Relaxed structures from a DFT study of a proton bound to O at the 180° domain wall on (100) in polar orthorhombic (Pca21) ZrO2

They can include metastable forms and reference structures, such as a clean host or a free molecule. Learned potentials proposed many of the starting structures, and made any amorphous part.

The defect with the wall at one place (HO128Zr64, charge +1), relaxed in r2SCAN+rVV10:
193
Lattice="5.0826 5.0604 0 -5.0826 5.0604 0 -0.0706 -0.079 42.0612" pbc="T T T"
Zr 0.07 4.951 0.18
Zr 0.07 10.012 0.18
O -2.812 5.815 0.615
O 2.271 5.815 0.615
O -1.264 3.433 1.274
O -1.264 8.493 1.274
O 1.277 3.616 1.378
O 1.277 8.676 1.378
O -0.479 0.782 1.971
O -0.478 5.843 1.971
Zr -2.449 4.924 2.469
Zr 2.634 4.924 2.469
Zr 0.049 2.577 2.799
Zr 0.049 7.638 2.799
O -3.117 6.672 3.272
O 1.966 6.672 3.272
O -1.198 3.963 3.879
O 3.885 3.963 3.879
O -3.745 3.944 4.021
O 1.338 3.944 4.021
O -0.614 1.592 4.569
O -0.614 6.653 4.569
Zr -2.477 2.578 5.088
Zr -2.477 7.639 5.088
Zr 0.065 4.928 5.421
Zr 0.065 9.988 5.421
O -3.161 5.92 5.936
O 1.922 5.92 5.936
O -1.203 3.555 6.49
O -1.203 8.616 6.49
O 1.339 3.559 6.66
O 1.339 8.619 6.66
O -0.623 0.862 7.202
O -0.623 5.922 7.202
Zr -2.478 4.936 7.719
Zr 2.605 4.936 7.719
Zr 0.061 2.58 8.048
Zr 0.061 7.641 8.048
O -3.166 6.652 8.58
O 1.916 6.652 8.58
O -1.204 3.955 9.119
O 3.879 3.955 9.119
O -3.746 3.959 9.291
O 1.336 3.959 9.291
O -0.623 1.595 9.843
O -0.624 6.655 9.843
Zr -2.481 2.584 10.347
Zr -2.481 7.644 10.347
Zr 0.064 4.937 10.677
Zr 0.064 9.997 10.677
O -3.161 5.924 11.212
O 1.922 5.924 11.212
O -1.206 3.57 11.754
O -1.207 8.631 11.754
O 1.335 3.558 11.913
O 1.335 8.618 11.913
O -0.606 0.858 12.498
O -0.605 5.919 12.498
Zr -2.482 4.941 12.974
Zr 2.601 4.941 12.974
Zr 0.066 2.594 13.304
Zr 0.066 7.655 13.304
O -3.123 6.694 13.821
O 1.958 6.693 13.821
O -1.22 3.943 14.396
O 3.863 3.943 14.396
O -3.764 3.999 14.513
O 1.319 3.998 14.514
O -0.503 1.657 15.185
O -0.504 6.716 15.186
Zr -2.491 2.581 15.59
Zr 2.592 2.581 15.592
Zr -5.004 4.927 15.916
Zr 0.081 4.927 15.914
O -2.843 5.788 16.344
O 2.245 5.787 16.343
O 1.236 3.36 17.085
O -1.308 3.684 17.087
O 1.235 8.418 17.082
O -1.307 8.74 17.087
O 0.218 0.728 17.834
O 0.225 5.784 17.834
Zr -2.703 4.923 18.207
Zr 2.379 4.926 18.21
Zr -0.125 2.587 18.528
Zr -0.122 7.64 18.53
O -2.119 6.713 18.995
O 2.964 6.716 18.997
O -3.933 3.994 19.645
O 1.15 3.999 19.658
O 3.688 3.948 19.77
O -1.39 3.952 19.782
O 0.505 1.648 20.361
O 0.499 6.699 20.374
Zr -2.677 2.593 20.821
Zr 2.401 2.59 20.811
Zr 4.951 4.952 21.134
Zr -0.132 4.941 21.163
O -2.004 5.926 21.686
O 3.067 5.924 21.686
O 1.135 8.64 22.234
O 1.143 3.57 22.273
O -1.405 3.565 22.421
O -1.407 8.636 22.39
O 0.531 0.851 22.973
O 0.545 5.93 23.025
Zr -2.675 4.943 23.463
Zr 2.419 4.945 23.466
Zr -0.148 7.693 23.716
Zr -0.106 2.595 23.778
O -2.009 6.668 24.313
O 3.077 6.658 24.345
O -3.92 3.913 24.874
O 1.158 3.989 24.923
O 3.705 3.938 25.038
O -1.37 3.959 25.043
O 0.54 1.612 25.594
O 0.472 6.684 25.667
Zr 2.431 2.548 26.107
Zr -2.558 2.598 26.112
H 0.165 7.242 26.405
Zr -0.112 10 26.439
Zr -0.108 4.781 26.514
O -1.961 5.884 26.96
O 3.103 5.899 26.959
O 1.153 8.55 27.475
O 1.168 3.483 27.555
O -1.37 3.517 27.679
O -1.37 8.581 27.663
O 0.572 0.81 28.222
O 0.567 5.889 28.196
Zr -2.656 4.919 28.772
Zr 2.444 4.898 28.769
Zr -0.094 2.526 29.139
Zr -0.109 7.609 29.126
O -1.966 6.619 29.604
O 3.126 6.613 29.604
O -3.924 3.928 30.14
O 1.162 3.934 30.155
O -1.382 3.917 30.314
O 3.703 3.917 30.318
O 0.583 6.617 30.848
O 0.591 1.554 30.857
Zr -2.649 2.555 31.413
Zr 2.437 2.56 31.423
Zr -0.112 4.906 31.742
Zr -0.112 9.966 31.748
O -1.96 5.898 32.236
O 3.123 5.897 32.236
O 1.152 3.529 32.784
O 1.152 8.59 32.778
O -1.388 3.537 32.954
O -1.387 8.599 32.957
O 0.577 0.841 33.488
O 0.578 5.903 33.486
Zr -2.653 4.909 34.045
Zr 2.428 4.911 34.048
Zr -0.117 2.553 34.376
Zr -0.116 7.611 34.377
O -1.97 6.629 34.871
O 3.112 6.63 34.871
O -3.934 3.933 35.414
O 1.148 3.934 35.416
O -1.392 3.933 35.585
O 3.691 3.932 35.586
O 0.566 1.568 36.133
O 0.566 6.628 36.133
Zr -2.661 2.564 36.674
Zr 2.422 2.564 36.674
Zr -0.121 4.913 37.008
Zr -0.121 9.974 37.007
O -1.986 5.896 37.503
O 3.097 5.896 37.503
O 1.147 3.544 38.055
O 1.147 8.605 38.054
O -1.399 3.529 38.197
O -1.4 8.59 38.197
O 0.516 0.819 38.8
O 0.516 5.879 38.8
Zr -2.647 4.912 39.297
Zr 2.436 4.912 39.297
Zr -0.152 2.566 39.626
Zr -0.152 7.626 39.626
O -2.127 6.712 40.101
O 2.956 6.711 40.101
O -3.873 3.871 40.698
O 1.21 3.872 40.699
O -1.332 4.061 40.801
O 3.751 4.061 40.801
O 0.2 1.673 41.46
O 0.2 6.734 41.46
Zr -2.667 2.537 41.916
Zr 2.415 2.536 41.916

The defect with the wall at one place (HO128Zr64, charge +1), relaxed in r2SCAN+rVV10:
193
Lattice="5.0826 5.0604 0 -5.0826 5.0604 0 -0.0706 -0.079 42.0612" pbc="T T T"
Zr 0.087 4.948 0.147
Zr 0.087 10.008 0.147
O -2.782 5.807 0.61
O 2.3 5.807 0.61
O -1.252 3.416 1.268
O -1.252 8.476 1.268
O 1.289 3.607 1.371
O 1.289 8.668 1.371
O -0.456 0.763 1.969
O -0.456 5.824 1.97
Zr -2.43 4.907 2.438
Zr 2.653 4.907 2.437
Zr 0.062 2.563 2.766
Zr 0.062 7.624 2.766
O -3.101 6.653 3.27
O 1.981 6.652 3.27
O -1.186 3.94 3.872
O 3.897 3.94 3.873
O -3.731 3.926 4.016
O 1.352 3.927 4.014
O -0.598 1.572 4.567
O -0.597 6.634 4.567
Zr -2.466 2.549 5.055
Zr -2.465 7.611 5.056
Zr 0.075 4.904 5.389
Zr 0.074 9.962 5.392
O -3.15 5.894 5.936
O 1.932 5.895 5.939
O -1.195 3.531 6.484
O -1.194 8.589 6.486
O 1.348 3.526 6.65
O 1.348 8.587 6.655
O -0.617 0.832 7.199
O -0.617 5.891 7.199
Zr -2.469 4.902 7.685
Zr 2.614 4.903 7.691
Zr 0.062 2.557 8.011
Zr 0.065 7.612 8.022
O -3.172 6.611 8.574
O 1.919 6.614 8.583
O -1.204 3.916 9.119
O 3.881 3.916 9.123
O -3.743 3.924 9.294
O 1.337 3.931 9.279
O -0.617 1.556 9.829
O -0.627 6.612 9.83
Zr -2.475 2.545 10.308
Zr -2.49 7.584 10.294
Zr 0.053 4.896 10.665
Zr 0.071 9.976 10.661
O -3.158 5.869 11.212
O 1.929 5.888 11.239
O -1.215 3.518 11.77
O -1.215 8.576 11.755
O 1.329 3.481 11.881
O 1.345 8.549 11.961
O -0.628 0.821 12.471
O -0.61 5.898 12.472
Zr 2.605 4.779 12.92
Zr -2.473 4.938 12.995
H 2.327 7.238 13.032
Zr 0.064 2.545 13.326
Zr -0.029 7.656 13.321
O -3.133 6.666 13.844
O 2.018 6.68 13.768
O -1.209 3.936 14.394
O 3.866 3.957 14.39
O 1.34 3.983 14.517
O -3.749 3.907 14.568
O -0.59 1.602 15.111
O -0.593 6.652 15.08
Zr -2.437 2.629 15.721
Zr 2.602 2.592 15.658
Zr -4.998 4.942 15.97
Zr 0.074 4.945 15.966
O 1.933 5.937 16.416
O -3.137 5.922 16.471
O -1.179 3.574 17.042
O -1.181 8.623 17.011
O 1.355 3.577 17.179
O 1.363 8.646 17.218
O -0.617 0.882 17.72
O -0.603 5.938 17.718
Zr 2.626 4.943 18.277
Zr -2.456 4.955 18.305
Zr 0.085 2.584 18.625
Zr 0.081 7.647 18.615
O -3.151 6.668 19.108
O 1.939 6.66 19.093
O 3.897 3.97 19.647
O -1.18 3.966 19.658
O -3.723 3.957 19.839
O 1.359 3.963 19.826
O -0.606 1.595 20.359
O -0.611 6.655 20.356
Zr -2.458 2.59 20.921
Zr -2.458 7.656 20.923
Zr -4.995 4.946 21.25
Zr 0.086 4.947 21.248
O -3.144 5.934 21.742
O 1.938 5.931 21.74
O -1.179 3.565 22.287
O -1.178 8.627 22.286
O 1.361 3.571 22.462
O 1.361 8.631 22.465
O -0.601 0.873 23.002
O -0.6 5.934 23.001
Zr -2.455 4.939 23.55
Zr 2.628 4.939 23.551
Zr 0.092 2.585 23.88
Zr 0.092 7.645 23.88
O -3.132 6.663 24.374
O 1.951 6.663 24.373
O -1.177 3.959 24.923
O 3.906 3.959 24.922
O -3.719 3.962 25.087
O 1.363 3.962 25.086
O -0.577 1.604 25.658
O -0.576 6.665 25.658
Zr -2.452 2.587 26.178
Zr -2.452 7.647 26.178
Zr -4.984 4.935 26.507
Zr 0.098 4.935 26.507
O -3.09 5.891 26.984
O 1.993 5.89 26.984
O -1.188 3.58 27.563
O -1.188 8.641 27.562
O 1.351 3.531 27.688
O 1.351 8.592 27.688
O -0.469 0.812 28.348
O -0.469 5.872 28.347
Zr -2.459 4.943 28.796
Zr 2.624 4.943 28.796
Zr 0.119 2.599 29.117
Zr 0.118 7.66 29.117
O -2.808 6.799 29.509
O 2.274 6.798 29.509
O -1.275 3.839 30.253
O 3.808 3.84 30.253
O -3.817 4.164 30.257
O 1.266 4.164 30.257
O 0.254 1.734 30.999
O 0.253 6.795 30.999
Zr -2.666 2.593 31.41
Zr 2.417 2.593 31.411
Zr -0.092 4.939 31.732
Zr -0.092 9.999 31.732
O -2.083 5.862 32.158
O 2.999 5.862 32.158
O 1.18 3.519 32.825
O 1.18 8.58 32.825
O -1.363 3.571 32.942
O -1.363 8.631 32.942
O 0.537 0.819 33.526
O 0.537 5.879 33.526
Zr -2.65 4.919 34.019
Zr 2.433 4.919 34.019
Zr -0.103 2.574 34.35
Zr -0.103 7.635 34.35
O -1.983 6.656 34.842
O 3.1 6.656 34.843
O -3.917 3.948 35.427
O 1.166 3.948 35.427
O -1.377 3.946 35.576
O 3.706 3.946 35.576
O 0.565 1.589 36.143
O 0.565 6.649 36.143
Zr -2.648 2.569 36.642
Zr 2.435 2.569 36.642
Zr -0.102 4.918 36.978
Zr -0.102 9.978 36.978
O -1.976 5.899 37.494
O 3.107 5.899 37.494
O 1.165 3.546 38.054
O 1.165 8.607 38.054
O -1.382 3.528 38.187
O -1.382 8.589 38.187
O 0.533 0.815 38.801
O 0.533 5.876 38.801
Zr -2.63 4.911 39.264
Zr 2.453 4.911 39.264
Zr -0.132 2.567 39.595
Zr -0.132 7.627 39.595
O -2.102 6.705 40.096
O 2.981 6.704 40.097
O -3.857 3.87 40.692
O 1.226 3.87 40.692
O -1.318 4.053 40.795
O 3.765 4.053 40.795
O 0.234 1.67 41.454
O 0.233 6.73 41.455
Zr -2.653 2.53 41.883
Zr 2.429 2.529 41.883

The defect with the wall at one place (HO128Zr64, charge +1), relaxed in r2SCAN+rVV10:
193
Lattice="5.0826 5.0604 0 -5.0826 5.0604 0 -0.0706 -0.079 42.0612" pbc="T T T"
Zr 0.073 4.962 0.169
Zr 0.073 10.022 0.168
O -2.799 5.825 0.615
O 2.283 5.825 0.615
O -1.261 3.44 1.274
O -1.261 8.5 1.274
O 1.28 3.627 1.377
O 1.28 8.687 1.377
O -0.469 0.789 1.973
O -0.469 5.849 1.973
Zr -2.442 4.933 2.458
Zr 2.64 4.933 2.458
Zr 0.054 2.587 2.787
Zr 0.054 7.647 2.787
O -3.11 6.681 3.273
O 1.973 6.681 3.273
O -1.193 3.971 3.878
O 3.89 3.971 3.878
O -3.74 3.954 4.02
O 1.343 3.954 4.02
O -0.607 1.602 4.571
O -0.606 6.662 4.571
Zr -2.472 2.586 5.077
Zr -2.472 7.646 5.077
Zr 0.07 4.935 5.41
Zr 0.07 9.996 5.41
O -3.156 5.928 5.939
O 1.927 5.928 5.939
O -1.199 3.564 6.489
O -1.199 8.625 6.489
O 1.344 3.565 6.659
O 1.343 8.625 6.658
O -0.618 0.868 7.205
O -0.618 5.929 7.205
Zr -2.473 4.944 7.707
Zr 2.61 4.944 7.707
Zr 0.065 2.589 8.037
Zr 0.065 7.65 8.036
O -3.162 6.659 8.582
O 1.919 6.658 8.582
O -1.201 3.961 9.119
O 3.881 3.961 9.118
O -3.744 3.969 9.288
O 1.34 3.968 9.29
O -0.62 1.603 9.845
O -0.62 6.663 9.845
Zr -2.479 2.589 10.335
Zr -2.478 7.649 10.336
Zr 0.066 4.943 10.666
Zr 0.065 10.003 10.666
O -3.159 5.93 11.214
O 1.925 5.93 11.215
O -1.205 3.578 11.753
O -1.205 8.638 11.753
O 1.337 3.563 11.913
O 1.335 8.619 11.909
O -0.605 0.865 12.503
O -0.603 5.924 12.502
Zr -2.48 4.944 12.962
Zr 2.603 4.946 12.964
Zr 0.065 2.607 13.292
Zr 0.067 7.661 13.294
O -3.127 6.696 13.82
O 1.955 6.694 13.827
O 3.864 3.942 14.393
O -1.216 3.953 14.399
O -3.761 4.002 14.503
O 1.319 4.002 14.52
O -0.503 1.67 15.187
O -0.512 6.715 15.202
Zr -2.486 2.585 15.579
Zr 2.582 2.573 15.579
Zr -5.001 4.939 15.892
Zr 0.091 4.934 15.922
O -2.872 5.789 16.348
O 2.242 5.792 16.352
O 1.236 3.362 17.096
O -1.306 3.695 17.092
O 1.232 8.426 17.058
O -1.313 8.741 17.067
O 0.183 0.705 17.837
O 0.243 5.802 17.875
Zr -2.71 4.915 18.216
Zr 2.389 4.922 18.221
Zr -0.111 2.574 18.518
Zr -0.144 7.682 18.456
O -2.149 6.709 18.969
O 2.93 6.708 19.01
O -3.923 3.943 19.649
O 1.163 4.013 19.69
O -1.37 3.93 19.765
O 3.704 3.907 19.769
O 0.476 1.643 20.353
O 0.412 6.706 20.416
Zr 2.407 2.548 20.836
Zr -2.581 2.595 20.844
Zr -0.124 4.777 21.242
Zr 4.956 4.935 21.173
H 0.127 7.262 21.163
O -2 5.867 21.663
O 3.068 5.882 21.663
O 1.141 8.539 22.221
O 1.157 3.476 22.294
O -1.383 3.514 22.409
O -1.382 8.578 22.392
O 0.542 5.881 22.927
O 0.549 0.8 22.957
Zr -2.67 4.913 23.5
Zr 2.428 4.893 23.496
Zr -0.106 2.525 23.868
Zr -0.119 7.607 23.86
O -1.982 6.616 24.326
O 3.109 6.611 24.325
O -3.933 3.928 24.875
O 1.152 3.934 24.887
O -1.392 3.913 25.043
O 3.692 3.913 25.048
O 0.579 1.554 25.586
O 0.572 6.616 25.578
Zr 2.425 7.612 26.142
Zr 2.427 2.556 26.152
Zr -0.119 4.902 26.471
Zr -0.119 9.963 26.478
O -1.966 5.897 26.965
O 3.117 5.896 26.965
O 1.146 3.526 27.513
O 1.146 8.586 27.508
O -1.395 3.536 27.686
O -1.394 8.598 27.689
O 0.576 0.839 28.213
O 0.577 5.901 28.211
Zr -2.658 4.907 28.776
Zr 2.423 4.909 28.778
Zr -0.118 2.55 29.104
Zr -0.118 7.608 29.104
O -1.965 6.622 29.603
O 3.117 6.623 29.604
O -3.937 3.931 30.142
O 1.145 3.932 30.143
O -1.394 3.925 30.324
O 3.688 3.924 30.325
O 0.579 1.561 30.849
O 0.579 6.62 30.849
Zr -2.66 2.56 31.408
Zr 2.423 2.559 31.408
Zr -0.12 4.915 31.734
Zr -0.12 9.975 31.734
O -1.965 5.907 32.24
O 3.117 5.907 32.239
O 1.146 3.541 32.778
O 1.145 8.601 32.777
O -1.395 3.544 32.959
O -1.395 8.605 32.959
O 0.574 0.851 33.488
O 0.574 5.912 33.488
Zr -2.659 4.918 34.037
Zr 2.424 4.918 34.037
Zr -0.121 2.561 34.365
Zr -0.121 7.621 34.364
O -1.972 6.635 34.874
O 3.111 6.635 34.874
O -3.938 3.939 35.413
O 1.145 3.939 35.413
O -1.395 3.942 35.587
O 3.688 3.942 35.587
O 0.566 1.576 36.135
O 0.566 6.636 36.135
Zr -2.662 2.571 36.663
Zr 2.421 2.571 36.663
Zr -0.121 4.921 36.996
Zr -0.121 9.981 36.996
O -1.983 5.906 37.506
O 3.1 5.906 37.506
O 1.148 3.554 38.053
O 1.148 8.615 38.053
O -1.399 3.537 38.197
O -1.399 8.597 38.197
O 0.521 0.828 38.801
O 0.52 5.888 38.801
Zr -2.645 4.922 39.286
Zr 2.438 4.922 39.286
Zr -0.148 2.575 39.615
Zr -0.148 7.635 39.615
O -2.119 6.718 40.103
O 2.963 6.718 40.103
O -3.871 3.882 40.697
O 1.212 3.882 40.697
O -1.33 4.068 40.801
O 3.753 4.068 40.801
O 0.212 1.683 41.46
O 0.212 6.744 41.46
Zr -2.664 2.547 41.905
Zr 2.419 2.547 41.905

The defect with the wall at one place (HO128Zr64, charge +1), relaxed in r2SCAN+rVV10:
193
Lattice="5.0826 5.0604 0 -5.0826 5.0604 0 -0.0706 -0.079 42.0612" pbc="T T T"
Zr 0.078 4.959 0.168
Zr 0.078 10.019 0.168
O -2.799 5.823 0.61
O 2.284 5.823 0.61
O -1.256 3.44 1.269
O -1.256 8.501 1.269
O 1.286 3.625 1.373
O 1.286 8.685 1.373
O -0.467 0.79 1.968
O -0.467 5.85 1.968
Zr -2.439 4.934 2.457
Zr 2.644 4.934 2.456
Zr 0.058 2.586 2.785
Zr 0.058 7.646 2.785
O -3.107 6.682 3.268
O 1.976 6.682 3.267
O -1.188 3.973 3.872
O 3.895 3.973 3.872
O -3.734 3.955 4.015
O 1.348 3.955 4.015
O -0.604 1.604 4.563
O -0.604 6.664 4.563
Zr -2.466 2.589 5.074
Zr -2.466 7.65 5.074
Zr 0.075 4.939 5.406
Zr 0.075 9.999 5.407
O -3.153 5.934 5.932
O 1.93 5.934 5.932
O -1.193 3.569 6.481
O -1.193 8.629 6.481
O 1.35 3.571 6.653
O 1.351 8.632 6.654
O -0.615 0.875 7.192
O -0.616 5.936 7.192
Zr -2.467 4.951 7.704
Zr 2.616 4.951 7.704
Zr 0.071 2.594 8.031
Zr 0.07 7.654 8.031
O -3.162 6.662 8.576
O 1.921 6.662 8.576
O -1.193 3.969 9.107
O 3.89 3.969 9.107
O -3.734 3.971 9.288
O 1.348 3.972 9.287
O -0.624 1.607 9.826
O -0.623 6.667 9.825
Zr -2.469 2.598 10.332
Zr -2.47 7.659 10.333
Zr -5.012 4.954 10.658
Zr 0.07 4.954 10.658
O -3.167 5.952 11.213
O 1.914 5.953 11.214
O -1.196 3.589 11.738
O -1.195 8.65 11.739
O 1.347 3.58 11.919
O 1.348 8.644 11.923
O -0.624 0.892 12.461
O -0.624 5.953 12.462
Zr -2.472 4.964 12.962
Zr 2.61 4.965 12.961
Zr 0.067 2.607 13.287
Zr 0.071 7.669 13.287
O -3.17 6.671 13.849
O 1.919 6.677 13.848
O -1.198 3.976 14.37
O 3.888 3.979 14.372
O 1.343 3.99 14.543
O -3.738 3.986 14.564
O -0.623 1.62 15.11
O -0.624 6.681 15.098
Zr -2.473 2.608 15.595
Zr 2.613 2.61 15.579
Zr -5.014 4.966 15.929
Zr 0.062 4.966 15.908
O -3.162 5.965 16.49
O 1.911 5.957 16.477
O -1.197 3.606 17.002
O -1.198 8.66 17.008
O 1.353 3.576 17.144
O 1.348 8.655 17.201
O -0.586 0.874 17.778
O -0.607 5.942 17.757
Zr 2.59 4.945 18.206
Zr -2.493 4.978 18.232
Zr 0.095 2.646 18.514
Zr 0.087 7.664 18.556
O 2.033 6.735 19.048
O -3.081 6.718 19.122
O -1.256 3.943 19.622
O 3.817 3.909 19.634
O 1.283 4.079 19.766
O -3.806 4.057 19.905
O -0.393 1.752 20.387
O -0.311 6.761 20.413
Zr -2.413 2.548 20.763
Zr -2.427 7.626 20.862
Zr 4.942 5.002 21.134
Zr -0.043 4.918 21.2
O 2.781 5.736 21.625
O -2.265 5.767 21.679
O 1.319 3.342 22.319
O -1.237 3.575 22.378
O -1.177 8.637 22.392
O 1.478 8.099 22.532
O 0.489 0.685 22.954
O 0.42 5.739 23.043
H 2.108 7.526 23.089
Zr 2.443 4.82 23.497
Zr -2.608 4.913 23.522
Zr -0.046 2.527 23.816
Zr -0.134 7.542 23.924
O 3.021 6.667 24.205
O -2.019 6.643 24.334
O -3.92 3.929 24.917
O 1.173 3.91 24.917
O -1.356 3.885 25.034
O 3.7 3.897 25.06
O 0.547 1.548 25.577
O 0.569 6.609 25.632
Zr -2.641 2.553 26.149
Zr 2.418 2.546 26.183
Zr -0.107 4.873 26.485
Zr -0.096 9.946 26.479
O 3.11 5.876 26.934
O -1.972 5.866 26.952
O 1.153 3.506 27.536
O 1.166 8.563 27.529
O -1.381 3.52 27.689
O -1.384 8.586 27.693
O 0.585 0.827 28.214
O 0.574 5.874 28.231
Zr -2.647 4.892 28.784
Zr 2.434 4.901 28.783
Zr -0.106 2.536 29.118
Zr -0.105 7.595 29.112
O -1.962 6.614 29.6
O 3.122 6.615 29.599
O -3.926 3.924 30.151
O 1.16 3.924 30.152
O -1.382 3.913 30.326
O 3.7 3.915 30.325
O 0.585 1.551 30.854
O 0.585 6.615 30.856
Zr -2.651 2.552 31.416
Zr 2.435 2.552 31.413
Zr -0.109 4.905 31.741
Zr -0.11 9.964 31.74
O -1.959 5.895 32.238
O 3.123 5.895 32.237
O 1.155 3.529 32.782
O 1.155 8.59 32.783
O -1.387 3.535 32.959
O -1.386 8.595 32.959
O 0.58 0.841 33.49
O 0.58 5.901 33.491
Zr -2.65 4.91 34.041
Zr 2.432 4.909 34.041
Zr -0.113 2.552 34.369
Zr -0.113 7.612 34.37
O -1.967 6.63 34.873
O 3.116 6.629 34.873
O -3.931 3.933 35.415
O 1.152 3.933 35.415
O -1.388 3.935 35.585
O 3.695 3.935 35.585
O 0.571 1.57 36.135
O 0.571 6.631 36.135
Zr -2.656 2.565 36.666
Zr 2.427 2.566 36.666
Zr -0.115 4.915 36.999
Zr -0.115 9.975 36.999
O -1.979 5.899 37.502
O 3.103 5.899 37.502
O 1.153 3.548 38.053
O 1.153 8.608 38.053
O -1.394 3.531 38.195
O -1.394 8.591 38.195
O 0.523 0.821 38.799
O 0.523 5.882 38.799
Zr -2.64 4.917 39.288
Zr 2.443 4.917 39.288
Zr -0.144 2.57 39.616
Zr -0.144 7.63 39.616
O -2.119 6.716 40.098
O 2.964 6.716 40.098
O -3.866 3.878 40.695
O 1.216 3.878 40.695
O -1.325 4.065 40.797
O 3.758 4.065 40.797
O 0.21 1.681 41.458
O 0.21 6.741 41.458
Zr -2.658 2.545 41.904
Zr 2.424 2.545 41.904

The defect with the wall at one place (HO128Zr64, charge +1), relaxed in r2SCAN+rVV10:
193
Lattice="5.0826 5.0604 0 -5.0826 5.0604 0 -0.0706 -0.079 42.0612" pbc="T T T"
Zr 0.088 4.961 0.17
Zr 0.088 10.021 0.17
O -2.794 5.819 0.613
O 2.288 5.819 0.613
O -1.249 3.431 1.27
O -1.249 8.491 1.271
O 1.291 3.619 1.375
O 1.291 8.679 1.375
O -0.463 0.78 1.968
O -0.463 5.84 1.969
Zr -2.43 4.918 2.458
Zr 2.652 4.918 2.458
Zr 0.066 2.574 2.787
Zr 0.066 7.635 2.787
O -3.101 6.664 3.269
O 1.982 6.665 3.268
O -1.181 3.953 3.874
O 3.902 3.953 3.874
O -3.726 3.935 4.016
O 1.357 3.935 4.016
O -0.595 1.581 4.563
O -0.595 6.641 4.563
Zr -2.46 2.561 5.075
Zr -2.46 7.622 5.075
Zr 0.082 4.914 5.408
Zr 0.082 9.974 5.408
O -3.143 5.903 5.934
O 1.939 5.903 5.933
O -1.184 3.535 6.482
O -1.184 8.595 6.482
O 1.357 3.538 6.654
O 1.358 8.598 6.654
O -0.609 0.839 7.194
O -0.608 5.899 7.194
Zr -2.458 4.909 7.705
Zr 2.625 4.909 7.705
Zr 0.08 2.556 8.032
Zr 0.08 7.616 8.032
O -3.154 6.619 8.576
O 1.928 6.619 8.576
O -1.186 3.923 9.109
O 3.897 3.923 9.109
O -3.725 3.926 9.288
O 1.357 3.925 9.288
O -0.613 1.558 9.825
O -0.613 6.618 9.826
Zr -2.462 2.544 10.333
Zr -2.462 7.604 10.334
Zr 0.078 4.902 10.66
Zr 0.078 9.963 10.66
O -3.156 5.894 11.215
O 1.926 5.894 11.214
O -1.186 3.529 11.74
O -1.186 8.59 11.74
O 1.355 3.522 11.92
O 1.355 8.582 11.919
O -0.616 0.829 12.462
O -0.615 5.889 12.463
Zr -2.462 4.895 12.962
Zr 2.619 4.897 12.962
Zr 0.076 2.544 13.289
Zr 0.079 7.604 13.286
O -3.158 6.604 13.849
O 1.924 6.607 13.846
O -1.19 3.906 14.375
O 3.893 3.904 14.375
O 1.351 3.916 14.55
O -3.729 3.916 14.551
O -0.61 1.545 15.101
O -0.612 6.606 15.103
Zr -2.466 2.527 15.59
Zr -2.466 7.588 15.584
Zr 0.078 4.893 15.919
Zr 0.075 9.945 15.917
O -3.156 5.879 16.487
O 1.939 5.864 16.47
O -1.188 3.518 17.008
O -1.191 8.572 17.013
O 1.358 3.497 17.166
O 1.345 8.554 17.172
O -0.599 0.798 17.75
O -0.598 5.869 17.768
Zr -2.475 4.877 18.223
Zr 2.618 4.865 18.217
Zr 0.093 2.538 18.52
Zr 0.07 7.605 18.553
O -3.117 6.6 19.125
O 1.943 6.601 19.07
O -1.189 3.889 19.641
O 3.867 3.876 19.668
O -3.734 3.922 19.784
O 1.338 3.903 19.784
O -0.551 1.574 20.368
O -0.508 6.66 20.499
Zr -2.438 2.474 20.779
Zr -2.527 7.578 20.887
Zr 0.068 4.812 21.205
Zr 0.035 9.964 21.181
H 0.405 7.516 21.616
O -3.062 5.737 21.748
O 2.093 5.731 21.658
O 1.034 8.091 22.17
O -1.395 3.57 22.31
O -1.335 8.628 22.325
O 1.192 3.334 22.383
O -0.308 0.7 23.023
O -0.267 5.727 23.078
Zr 2.553 4.912 23.503
Zr -2.431 4.995 23.569
Zr -0.145 2.559 23.84
Zr -0.158 7.601 23.939
O -2.177 6.804 24.315
O 2.821 6.756 24.288
O -3.849 4.05 24.796
O 1.228 4.072 24.936
O -1.307 3.902 25.068
O 3.767 3.936 25.08
O 0.51 1.65 25.579
O 0.479 6.729 25.655
Zr -2.66 2.597 26.146
Zr 2.415 2.64 26.188
Zr -0.08 4.939 26.498
Zr -0.08 10.032 26.471
O -1.986 5.928 26.924
O 3.117 5.936 26.945
O 1.162 8.65 27.5
O 1.158 3.569 27.558
O -1.375 3.593 27.695
O -1.376 8.66 27.7
O 0.589 0.898 28.214
O 0.599 5.95 28.227
Zr -2.642 4.96 28.773
Zr 2.448 4.96 28.796
Zr -0.104 2.604 29.124
Zr -0.101 7.662 29.108
O -1.95 6.674 29.593
O 3.134 6.673 29.606
O -3.918 3.979 30.139
O 1.166 3.984 30.16
O -1.379 3.973 30.331
O 3.707 3.97 30.332
O 0.596 1.604 30.855
O 0.589 6.671 30.856
Zr -2.645 2.603 31.416
Zr 2.442 2.6 31.416
Zr -0.102 4.958 31.743
Zr 4.981 4.957 31.742
O -1.952 5.944 32.241
O 3.131 5.945 32.24
O 1.162 3.574 32.784
O 1.161 8.638 32.78
O -1.379 3.581 32.962
O -1.378 8.641 32.962
O 0.589 0.884 33.493
O 0.591 5.945 33.492
Zr -2.644 4.947 34.044
Zr 2.439 4.946 34.044
Zr -0.107 2.592 34.371
Zr -0.107 7.652 34.372
O -1.957 6.664 34.875
O 3.125 6.664 34.875
O -3.923 3.965 35.416
O 1.16 3.966 35.417
O -1.382 3.967 35.589
O 3.701 3.967 35.589
O 0.578 1.599 36.136
O 0.577 6.66 36.136
Zr -2.647 2.589 36.668
Zr 2.435 2.59 36.669
Zr -0.106 4.942 37.002
Zr -0.106 10.002 37.001
O -1.972 5.922 37.506
O 3.111 5.922 37.506
O 1.16 3.567 38.054
O 1.16 8.628 38.054
O -1.385 3.55 38.197
O -1.385 8.611 38.197
O 0.534 0.838 38.801
O 0.534 5.898 38.802
Zr -2.632 4.928 39.29
Zr 2.451 4.928 39.29
Zr -0.137 2.584 39.619
Zr -0.137 7.645 39.618
O -2.106 6.724 40.101
O 2.976 6.724 40.101
O -3.857 3.883 40.696
O 1.226 3.883 40.696
O -1.317 4.073 40.8
O 3.766 4.073 40.8
O 0.224 1.683 41.458
O 0.223 6.744 41.458
Zr -2.654 2.542 41.907
Zr 2.429 2.542 41.907
